Relaxed structures from a DFT study of Ti substituting for Rh at the Σ3 (111)[1-10] symmetric tilt grain boundary in CsCl-type RhAl

They can include metastable forms and reference structures, such as a clean host or a free molecule. Learned potentials proposed many of the starting structures, and made any amorphous part.

A slab (Al56Rh55Ti), relaxed in r2SCAN with the first 20 atoms held:
112
Lattice="8.4246 0 0 4.2123 7.2959 0 0 0 36.31" pbc="T T F"
Rh 4.208 2.438 16.63
Rh 8.42 2.438 16.63
Rh 6.314 6.086 16.63
Rh 10.526 6.086 16.63
Al 4.208 0.006 17.323
Al 8.421 0.006 17.323
Al 6.314 3.654 17.323
Al 10.527 3.654 17.323
Rh 2.102 1.222 18.542
Rh 6.314 1.222 18.542
Rh 4.208 4.87 18.542
Rh 8.42 4.87 18.542
Al 4.208 0.006 19.759
Al 8.421 0.006 19.759
Al 6.314 3.654 19.759
Al 10.527 3.654 19.759
Rh 4.208 2.438 20.448
Rh 8.42 2.438 20.448
Rh 6.314 6.086 20.448
Rh 10.526 6.086 20.448
Ti 4.208 2.438 6.486
Rh 8.42 2.39 6.483
Rh 6.273 6.109 6.484
Rh 10.568 6.109 6.484
Al 8.42 0.006 7.146
Al 6.503 3.762 7.126
Al 10.338 3.762 7.126
Al 8.42 7.083 7.126
Rh 2.291 1.331 7.938
Rh 6.125 1.33 7.938
Rh 4.208 4.652 7.938
Rh 8.42 4.869 8.154
Al 8.42 2.383 8.862
Al 6.267 6.112 8.862
Al 10.574 6.112 8.862
Al 4.208 2.437 9.108
Rh 8.42 0.006 9.772
Rh 6.32 3.656 9.793
Rh 10.521 3.656 9.793
Rh 8.42 7.294 9.792
Al 2.099 1.219 10.56
Al 6.317 1.219 10.56
Al 4.208 4.872 10.56
Al 8.42 4.869 10.63
Rh 8.42 2.433 11.484
Rh 6.31 6.088 11.484
Rh 10.531 6.088 11.484
Rh 4.208 2.438 11.553
Al 8.42 0.005 12.32
Al 6.319 3.656 12.32
Al 10.521 3.656 12.32
Al 8.42 7.295 12.319
Rh 2.099 1.22 13.194
Rh 6.317 1.22 13.194
Rh 4.208 4.873 13.194
Rh 8.42 4.87 13.203
Al 4.208 2.438 14.101
Al 8.42 2.434 14.071
Al 6.311 6.087 14.071
Al 10.529 6.087 14.071
Rh 4.208 0.003 14.875
Rh 8.42 0.006 14.876
Rh 6.316 3.654 14.875
Rh 10.524 3.654 14.875
Al 2.101 1.221 15.834
Al 6.315 1.221 15.834
Al 4.208 4.871 15.833
Al 8.42 4.87 15.842
Al 2.102 1.222 21.247
Al 6.314 1.222 21.247
Al 4.208 4.87 21.247
Al 8.42 4.87 21.248
Rh 4.208 0.006 22.202
Rh 8.42 0.005 22.201
Rh 6.314 3.654 22.202
Rh 10.526 3.654 22.201
Al 4.208 2.438 23.013
Al 8.42 2.438 23.013
Al 6.314 6.086 23.013
Al 10.526 6.086 23.013
Rh 2.102 1.222 23.877
Rh 6.314 1.222 23.877
Rh 4.208 4.87 23.877
Rh 8.42 4.87 23.877
Al 4.208 0.006 24.753
Al 8.42 0.006 24.753
Al 6.314 3.654 24.753
Al 10.526 3.654 24.753
Rh 4.208 2.438 25.588
Rh 8.42 2.438 25.588
Rh 6.314 6.086 25.588
Rh 10.526 6.086 25.588
Al 2.102 1.222 26.475
Al 6.314 1.222 26.475
Al 4.208 4.87 26.475
Al 8.42 4.87 26.475
Rh 4.208 0.007 27.26
Rh 8.42 0.007 27.26
Rh 6.314 3.655 27.26
Rh 10.526 3.655 27.26
Al 4.208 2.439 28.317
Al 8.42 2.439 28.317
Al 6.314 6.087 28.317
Al 10.526 6.087 28.317
Rh 2.102 1.223 28.96
Rh 6.314 1.223 28.96
Rh 4.208 4.871 28.96
Rh 8.42 4.871 28.96
Al 4.208 0.007 29.818
Al 8.42 0.006 29.818
Al 6.314 3.654 29.818
Al 10.526 3.654 29.818

A slab (Al56Rh55Ti, net moment 2 μB), relaxed in r2SCAN with the first 20 atoms held:
112
Lattice="8.4246 0 0 4.2123 7.2959 0 0 0 36.31" pbc="T T F"
Rh 4.208 2.438 16.63
Rh 8.42 2.438 16.63
Rh 6.314 6.086 16.63
Rh 10.526 6.086 16.63
Al 4.208 0.006 17.323
Al 8.421 0.006 17.323
Al 6.314 3.654 17.323
Al 10.527 3.654 17.323
Rh 2.102 1.222 18.542
Rh 6.314 1.222 18.542
Rh 4.208 4.87 18.542
Rh 8.42 4.87 18.542
Al 4.208 0.006 19.759
Al 8.421 0.006 19.759
Al 6.314 3.654 19.759
Al 10.527 3.654 19.759
Rh 4.208 2.438 20.448
Rh 8.42 2.438 20.448
Rh 6.314 6.086 20.448
Rh 10.526 6.086 20.448
Rh 8.42 2.46 6.524
Rh 6.332 6.075 6.524
Rh 10.508 6.075 6.524
Al 8.42 0.007 7.089
Al 6.325 3.661 7.169
Al 10.515 3.661 7.169
Al 8.42 7.289 7.169
Rh 2.127 1.236 8.084
Rh 6.289 1.236 8.084
Rh 4.208 4.841 8.082
Rh 8.42 4.87 8.119
Al 4.208 2.438 8.775
Al 8.42 2.436 8.904
Al 6.312 6.087 8.904
Al 10.528 6.087 8.904
Rh 4.208 0.019 9.799
Rh 8.42 0.006 9.817
Rh 2.112 3.648 9.798
Rh 6.303 3.648 9.798
Al 2.105 1.224 10.591
Al 6.311 1.224 10.591
Al 4.208 4.865 10.59
Al 8.42 4.869 10.6
Rh 4.208 2.438 11.494
Rh 8.42 2.443 11.502
Rh 6.318 6.084 11.501
Rh 10.522 6.084 11.501
Al 4.208 0.008 12.32
Al 8.42 0.005 12.324
Al 6.312 3.652 12.32
Al 10.529 3.652 12.32
Rh 2.1 1.221 13.198
Rh 6.316 1.221 13.198
Rh 4.208 4.872 13.198
Rh 8.42 4.87 13.207
Al 4.208 2.437 14.065
Al 8.42 2.437 14.075
Al 6.314 6.085 14.075
Al 10.526 6.085 14.075
Rh 4.208 0.007 14.877
Rh 8.42 0.005 14.879
Rh 6.312 3.653 14.878
Rh 10.528 3.653 14.878
Al 2.102 1.222 15.833
Al 6.314 1.222 15.833
Al 4.208 4.87 15.832
Al 8.42 4.87 15.834
Al 2.101 1.221 21.246
Al 6.315 1.221 21.246
Al 4.208 4.871 21.246
Al 8.42 4.87 21.237
Rh 4.208 0.001 22.205
Rh 8.42 0.005 22.205
Rh 6.317 3.655 22.205
Rh 10.523 3.655 22.205
Al 4.208 2.436 22.985
Al 8.42 2.432 23.012
Al 6.31 6.087 23.013
Al 10.53 6.087 23.012
Rh 2.1 1.219 23.883
Rh 6.316 1.219 23.883
Rh 4.208 4.87 23.882
Rh 8.42 4.868 23.878
Al 4.208 0.001 24.756
Al 8.42 0.004 24.76
Al 6.316 3.652 24.756
Al 10.524 3.652 24.756
Rh 4.208 2.435 25.541
Rh 8.42 2.423 25.601
Rh 6.304 6.088 25.6
Rh 10.536 6.088 25.6
Al 8.42 4.866 26.43
Al 2.1 1.217 26.504
Al 6.315 1.217 26.504
Al 4.208 4.869 26.505
Rh 8.42 0.003 27.31
Rh 6.32 3.653 27.268
Rh 10.52 3.653 27.268
Rh 8.42 7.291 27.268
Al 4.208 2.434 28.035
Al 8.42 2.402 28.326
Al 6.285 6.098 28.326
Al 10.555 6.098 28.325
Rh 8.42 4.866 28.89
Rh 2.178 1.263 29.062
Rh 6.237 1.263 29.062
Rh 4.208 4.78 29.061
Al 8.42 0 29.834
Al 6.481 3.743 29.879
Al 10.359 3.743 29.879
Al 8.42 7.105 29.88
Ti 4.207 2.435 30.686
